Relaxed structures: Pnma YF3(010) on Pa-3 ZnSe2(110)

2 cells of YF3(010) on 1 of ZnSe2(110), with [100] along [001]; the film is strained by +2.3% and −1.4% in the plane and +0.1% along its normal. The learned potential PET-MAD placed the film on the substrate, for up to three pairs of terminations. DFT then relaxed up to 6 Å on each side of the interface, with the rest of the substrate held and the rest of the film rigid, and the same atoms of each slab alone.

The interface (72 F, 40 Se, 24 Y and 20 Zn atoms), relaxed in r2SCAN+rVV10:
156
Lattice="6.2798 0 0 0 8.881 0 0 0 57.6" pbc="T T F"
Se 5.268 6.658 7.185
Se 5.517 1.338 8.1
Se 0.806 3.151 8.17
Zn 3.226 6.68 8.524
Zn 3.244 2.303 8.677
Se 0.604 6.737 8.958
Se 3.87 4.518 9.57
Zn 6.217 0.055 10.252
Zn 0.167 4.402 10.339
Se 2.385 0.927 10.516
Se 3.82 7.939 10.567
Se 2.464 4.444 11.485
Se 5.613 2.226 11.695
Zn 3.14 2.22 12.678
Se 5.596 5.694 12.678
Zn 3.14 6.661 12.678
Se 0.683 7.627 12.678
Se 0.683 2.22 13.644
Se 3.823 0 13.932
Zn 0 0 14.898
Se 3.823 3.474 14.898
Zn 0 4.441 14.898
Se 2.457 5.407 14.898
Se 2.457 0 15.864
Se 5.596 6.661 16.152
Se 5.596 1.254 17.118
Zn 3.14 2.22 17.118
Se 0.683 3.187 17.118
Zn 3.14 6.661 17.118
Se 0.683 6.661 18.084
Se 3.823 4.441 18.372
Zn 0 0 19.338
Se 2.457 0.966 19.338
Zn 0 4.441 19.338
Se 3.823 7.915 19.338
Se 2.457 4.441 20.305
Se 5.596 2.22 20.592
Zn 3.14 2.22 21.559
Se 5.596 5.694 21.559
Zn 3.14 6.661 21.559
Se 0.683 7.627 21.559
Se 0.683 2.22 22.525
Se 3.823 0 22.813
Zn 6.264 4.446 23.691
Zn 0.018 8.877 23.742
Se 3.807 3.469 23.792
Se 2.492 5.431 23.817
Se 2.478 0.019 24.767
Se 5.628 6.667 24.99
Se 0.679 3.177 25.845
Se 5.546 1.291 25.949
Zn 3.328 6.78 26.13
Zn 3.097 2.203 26.209
Se 0.74 6.633 26.908
Se 3.8 4.417 27.434
Zn 0.083 8.823 27.835
Zn 0.081 4.459 27.884
Se 3.934 7.947 28.322
Se 2.358 0.892 28.404
Se 2.145 4.095 29.144
F 0.931 6.961 30.675
F 4.178 1.594 30.769
F 0.833 2.464 30.756
F 4.233 5.892 30.775
F 0.164 0.386 31.935
F 0.173 4.857 31.929
Y 2.332 5.681 31.919
F 3.273 8.045 31.86
Y 2.312 1.229 31.962
F 3.224 3.58 32.02
Y 5.471 7.25 32.004
Y 5.419 2.846 32.073
F 4.15 1.481 33.319
F 1.01 2.516 33.316
F 4.146 5.953 33.306
F 1.04 6.971 33.281
F 2.093 0.326 34.099
F 5.219 3.716 34.147
F 2.08 4.789 34.119
F 5.23 8.139 34.121
Y 3.937 0.648 35.429
F 6.108 1.328 35.425
F 2.971 2.722 35.43
Y 0.81 3.402 35.426
Y 3.93 5.106 35.423
F 6.105 5.779 35.422
F 2.974 7.177 35.437
Y 0.803 7.838 35.413
F 2.066 0.372 36.7
F 5.211 3.691 36.697
F 2.066 4.812 36.7
F 5.211 8.132 36.697
F 4.159 1.472 37.559
F 1.015 2.596 37.561
F 4.159 5.912 37.559
F 1.015 7.037 37.561
F 0.113 0.52 38.836
Y 2.284 1.181 38.84
Y 5.42 2.897 38.84
F 3.251 3.546 38.838
F 0.113 4.961 38.836
Y 2.284 5.621 38.84
Y 5.42 7.338 38.84
F 3.251 7.987 38.838
F 4.159 1.473 40.121
F 1.016 2.595 40.12
F 4.159 5.913 40.121
F 1.016 7.035 40.12
F 2.065 0.372 40.98
F 5.21 3.688 40.982
F 2.065 4.813 40.98
F 5.21 8.129 40.982
Y 3.941 0.662 42.261
F 6.112 1.324 42.263
F 2.976 2.74 42.262
Y 0.806 3.385 42.261
Y 3.941 5.103 42.261
F 6.112 5.765 42.263
F 2.976 7.181 42.262
Y 0.806 7.826 42.261
F 2.066 0.372 43.543
F 5.211 3.691 43.54
F 2.066 4.812 43.543
F 5.211 8.132 43.54
F 4.159 1.472 44.401
F 1.015 2.596 44.404
F 4.159 5.912 44.401
F 1.015 7.037 44.404
F 0.113 0.516 45.676
Y 2.284 1.18 45.69
Y 5.424 2.888 45.69
F 3.252 3.55 45.679
F 0.113 4.957 45.676
Y 2.284 5.62 45.69
Y 5.424 7.328 45.69
F 3.252 7.991 45.679
F 4.138 1.494 46.987
F 1 2.575 46.988
F 4.138 5.934 46.987
F 1 7.015 46.988
F 2.068 0.322 47.81
F 5.207 3.74 47.811
F 2.068 4.762 47.81
F 5.207 8.181 47.811
Y 3.914 0.599 49.132
Y 0.774 3.462 49.134
Y 3.914 5.039 49.132
Y 0.774 7.903 49.134
F 6.094 1.419 49.198
F 2.957 2.646 49.194
F 6.094 5.859 49.198
F 2.957 7.086 49.194
F 2.122 0.277 50.398
F 5.266 3.791 50.4
F 2.122 4.718 50.398
F 5.266 8.231 50.4

The strained slab of Pnma YF3(010) alone (72 F and 24 Y atoms), relaxed in r2SCAN+rVV10:
96
Lattice="6.2798 0 0 0 8.881 0 0 0 33.6" pbc="T T F"
F 4.11 1.575 6.978
F 0.97 2.493 6.979
F 4.111 6.012 6.979
F 0.971 6.93 6.978
F 0.136 0.422 8.169
Y 2.32 1.25 8.233
Y 5.459 2.815 8.234
F 3.273 3.64 8.172
F 0.133 4.865 8.171
Y 2.321 5.691 8.234
Y 5.461 7.254 8.233
F 3.274 8.081 8.171
F 4.159 1.523 9.556
F 1.019 2.541 9.555
F 4.158 5.965 9.557
F 1.021 6.983 9.555
F 2.09 0.348 10.366
F 5.228 3.715 10.366
F 2.09 4.787 10.366
F 5.229 8.156 10.365
Y 3.942 0.658 11.67
F 6.111 1.334 11.677
F 2.972 2.729 11.678
Y 0.803 3.404 11.67
Y 3.942 5.099 11.67
F 6.111 5.775 11.677
F 2.972 7.17 11.679
Y 0.803 7.845 11.67
F 5.214 3.691 12.947
F 5.214 8.131 12.947
F 2.069 0.371 12.95
F 2.069 4.812 12.95
F 4.163 1.471 13.809
F 1.018 2.596 13.811
F 4.163 5.912 13.809
F 1.018 7.037 13.811
F 0.116 0.52 15.086
Y 2.288 1.18 15.09
Y 5.423 2.897 15.09
F 3.254 3.546 15.088
F 0.116 4.96 15.086
Y 2.288 5.621 15.09
Y 5.423 7.337 15.09
F 3.254 7.986 15.088
F 4.162 1.473 16.371
F 1.02 2.595 16.37
F 4.162 5.913 16.371
F 1.02 7.035 16.37
F 2.068 0.372 17.23
F 5.213 3.688 17.232
F 2.068 4.813 17.23
F 5.213 8.128 17.232
Y 3.944 0.662 18.511
F 6.115 1.324 18.513
F 2.979 2.74 18.512
Y 0.809 3.385 18.511
Y 3.944 5.102 18.511
F 6.115 5.764 18.513
F 2.979 7.18 18.512
Y 0.809 7.826 18.511
F 2.069 0.371 19.793
F 5.214 3.691 19.79
F 2.069 4.812 19.793
F 5.214 8.131 19.79
F 4.163 1.471 20.651
F 1.018 2.596 20.654
F 4.163 5.912 20.651
F 1.018 7.037 20.654
F 0.116 0.516 21.926
Y 2.288 1.179 21.94
Y 5.428 2.887 21.94
F 3.255 3.55 21.929
F 0.116 4.957 21.926
Y 2.288 5.62 21.94
Y 5.428 7.328 21.94
F 3.255 7.991 21.929
F 4.142 1.493 23.237
F 1.003 2.575 23.238
F 4.142 5.934 23.237
F 1.003 7.015 23.238
F 2.071 0.321 24.06
F 5.211 3.74 24.061
F 2.071 4.762 24.06
F 5.211 8.18 24.061
Y 3.917 0.599 25.382
F 6.097 1.418 25.448
F 2.96 2.646 25.444
Y 0.777 3.462 25.384
Y 3.917 5.039 25.382
F 6.097 5.859 25.448
F 2.96 7.086 25.444
Y 0.777 7.903 25.384
F 2.126 0.277 26.648
F 5.269 3.79 26.65
F 2.126 4.717 26.648
F 5.269 8.231 26.65
